Relaxed point defects in AgCuZnSiTe4 (I-4)

Each is one defect in a periodic cell, named by the atoms that it adds and removes. Nearby atoms may have rearranged, and its site needn't be the most stable one. Unless it was free, the lattice is the bulk crystal's, which may come from another functional.

One Si vacancy (Ag6Cu6Si5Te24Zn6, charge -2), relaxed in HSE06:
47
Lattice="3.019 -9.057 -6.088 3.019 9.057 -6.088 9.057 -3.019 6.088" pbc="T T T"
Zn 6.171 -3.087 -9.214
Si 9.063 -0.016 -9.103
Zn 6.035 3.024 -9.039
Te 4.604 -4.711 -7.669
Te 7.584 -1.415 -7.577
Te 4.522 1.347 -7.554
Cu 6.12 -6.234 -6.151
Ag 9.217 -3.149 -6.182
Cu 12.06 -0.015 -6.066
Cu 6.11 -0.019 -6.021
Ag 9.02 2.933 -6.004
Ag 3.068 3.162 -6.037
Cu 6 6.031 -6.049
Te 7.394 -4.542 -4.599
Te 4.648 -7.555 -4.474
Te 13.456 -4.546 -4.473
Te 4.629 -1.535 -4.524
Te 10.673 -1.522 -4.5
Te 7.292 1.553 -4.459
Te 4.786 4.489 -4.456
Zn 9.06 -6.045 -3.125
Si 6.039 -3.026 -3.06
Zn 8.937 0.072 -3.131
Si 12.085 -3.009 -3.013
Si 12.057 3.034 -3.038
Zn 3.059 0.094 -2.918
Zn 9.05 5.979 -2.866
Te 4.621 1.823 -1.875
Te 7.523 4.255 -1.766
Te 10.598 -10.374 -1.557
Te 7.566 -7.664 -1.551
Te 10.538 -4.407 -1.561
Te 1.523 -1.648 -1.558
Te 10.514 1.661 -1.563
Te 4.553 -4.375 -1.501
Te 7.483 -1.607 -1.533
Ag 5.765 0.13 -0.096
Cu 9.031 3.151 -0.054
Ag 12.094 -6.101 -0.044
Cu 9.033 -2.986 -0.022
Ag 12.062 6.026 0.003
Te 10.421 -1.476 1.523
Te 7.672 1.518 1.454
Te 10.421 -7.566 1.594
Te 7.685 -4.515 1.555
Te 4.407 -1.527 1.618
Si 9.06 0.044 2.992

One Si vacancy (Ag6Cu6Si5Te24Zn6, charge -3, atomic moments summing to 0.7 μB), relaxed in HSE06:
47
Lattice="3.019 -9.057 -6.088 3.019 9.057 -6.088 9.057 -3.019 6.088" pbc="T T T"
Zn 6.175 -3.081 -9.25
Si 9.066 -0.012 -9.118
Zn 6.036 3.018 -9.025
Te 4.571 -4.665 -7.661
Te 7.583 -1.402 -7.613
Te 4.52 1.344 -7.55
Ag 9.19 -3.133 -6.179
Cu 6.059 -6.177 -6.141
Cu 12.068 -0.01 -6.08
Cu 6.122 -0.022 -6.025
Ag 9.011 2.926 -6.027
Ag 3.062 3.148 -6.033
Cu 5.967 6.042 -6.04
Te 7.385 -4.543 -4.595
Te 4.638 -7.54 -4.473
Te 13.456 -4.545 -4.489
Te 4.639 -1.519 -4.508
Te 10.685 -1.523 -4.513
Te 7.317 1.545 -4.464
Te 4.777 4.48 -4.456
Zn 8.953 0.064 -3.162
Zn 9.067 -6.044 -3.14
Si 6.037 -3.031 -3.056
Si 12.099 -3.003 -3.032
Si 12.044 3.027 -3.032
Zn 3.067 0.117 -2.891
Zn 8.998 5.961 -2.858
Te 4.591 1.786 -1.738
Te 7.49 4.247 -1.739
Te 10.589 -10.385 -1.576
Te 7.575 -7.659 -1.569
Te 10.546 -4.394 -1.58
Te 1.516 -1.64 -1.58
Te 7.521 -1.639 -1.551
Te 10.522 1.64 -1.571
Te 4.538 -4.364 -1.493
Ag 5.858 0.068 -0.098
Cu 9.032 3.139 -0.07
Ag 12.076 -6.071 -0.014
Cu 9.041 -3.009 -0.002
Ag 12.066 6.035 -0.002
Te 10.416 -1.48 1.541
Te 7.684 1.512 1.452
Te 10.42 -7.567 1.597
Te 7.67 -4.522 1.558
Te 4.404 -1.519 1.603
Si 9.064 0.056 3.006

One Si vacancy (Ag6Cu6Si5Te24Zn6, charge -4), relaxed in HSE06:
47
Lattice="3.019 -9.057 -6.088 3.019 9.057 -6.088 9.057 -3.019 6.088" pbc="T T T"
Zn 6.185 -3.074 -9.309
Si 9.066 -0.026 -9.129
Zn 6.038 3.009 -9.004
Te 4.567 -4.644 -7.663
Te 7.562 -1.396 -7.658
Te 4.528 1.343 -7.527
Ag 9.161 -3.093 -6.178
Cu 6.035 -6.147 -6.128
Cu 12.074 -0.004 -6.09
Cu 6.163 -0.011 -6.025
Ag 8.988 2.89 -6.02
Ag 3.06 3.161 -6.028
Cu 5.923 6.036 -6.034
Te 7.386 -4.533 -4.59
Te 4.634 -7.532 -4.469
Te 13.45 -4.541 -4.498
Te 4.662 -1.509 -4.512
Te 10.706 -1.524 -4.517
Te 7.302 1.552 -4.42
Te 4.777 4.466 -4.435
Zn 9.074 -6.046 -3.151
Zn 8.965 0.072 -3.236
Si 6.032 -3.036 -3.044
Si 12.118 -2.991 -3.038
Si 12.036 3.027 -3.034
Zn 3.089 0.127 -2.891
Zn 8.959 5.937 -2.852
Te 4.574 1.774 -1.665
Te 7.471 4.262 -1.676
Te 10.58 -10.399 -1.588
Te 7.577 -7.661 -1.587
Te 10.554 -4.387 -1.588
Te 1.519 -1.629 -1.604
Te 7.543 -1.646 -1.568
Te 10.527 1.626 -1.598
Te 4.531 -4.364 -1.475
Ag 5.895 0.041 -0.093
Cu 9.041 3.12 -0.078
Ag 12.073 -6.055 0.002
Cu 9.04 -3.016 0.005
Ag 12.071 6.031 -0.003
Te 7.659 -4.535 1.548
Te 10.421 -1.478 1.546
Te 7.701 1.506 1.454
Te 10.426 -7.569 1.601
Te 4.399 -1.531 1.587
Si 9.07 0.053 3.022
